Crystal record: Sc3VCo4 (R-3m)

This crystal was derived from Sc3VRu4 (R-3m; itself a constructed crystal) by replacing Ru by Co.

We optimised the atoms and lattice with plane-wave r2SCAN in VASP, keeping the symmetry. For comparison we relaxed it with PBEsol (GPAW) and the machine-learned potential SevenNet-0.

Computing times, on virtual CPUs of a shared Intel Xeon server
Method | k-points | One run
r2SCAN (VASP) | 10×10×10 | not given
PBEsol (GPAW) | 10×10×10 | 11 min on 8 CPUs
SevenNet-0 | n/a | under 1 s on 1 CPU
PBEsol+DMFT (w2dynamics) | 10×10×10 | not given
One run is the wall time to compute the 8-atom cell from scratch, at fixed geometry with those k-points, plus any analysis of its bands, orbitals and charges, which differs between methods. DMFT's k-points and times are for primitive cells, which can have fewer atoms, and one run covers its bands and all the iterations of its loop.

r2SCAN tends to overstate a metal's moments. The density of states is a broadened average over interpolated bands, and can be 20% or more from the value at the Fermi level itself. Bulk Sc3VCo4 was computed with parallel spins. At its relaxed geometry under PBEsol, one antiparallel start ends about 15 meV per magnetic atom higher, and no other order was tried. That test may not hold for r2SCAN, which finds much larger moments.

Property | Method and value
Formation energy (eV/atom) | PBEsol gives −0.265, SevenNet-0 gives −0.301
Spin moment per atom (μB) | PBEsol gives 0.26
Volume per atom (Å³) | PBEsol gives 13.85, SevenNet-0 gives 14.43
Bulk modulus (GPa) | SevenNet-0 gives 151
Density of states at E_F (states/eV per atom) | PBEsol gives 0.78

Dynamical mean-field theory (PBEsol+DMFT in w2dynamics; U = 7.3 eV and J = 0.88 eV on Co d; U = 4.9 eV and J = 0.64 eV on V d) describes the paramagnet at 600 K. Such results depend on U and J. The paramagnet is a Fermi liquid. It has a mass enhancement of 1.8 and no large unscreened d moment.

At 0 K, SevenNet-0 finds no imaginary vibration in a supercell of 32 atoms.

{"space_group": "R-3m (No. 166, hexagonal axes)", "abc_angstrom": [4.357, 4.357, 21.377], "angles": [90, 90, 120], "sites": [["Sc", "3a", 0, 0, 0], ["Sc", "6c", 0, 0, 0.2494], ["V", "3b", 0, 0, 0.5], ["Co", "6c", 0, 0, 0.1301], ["Co", "6c", 0, 0, 0.3821]]}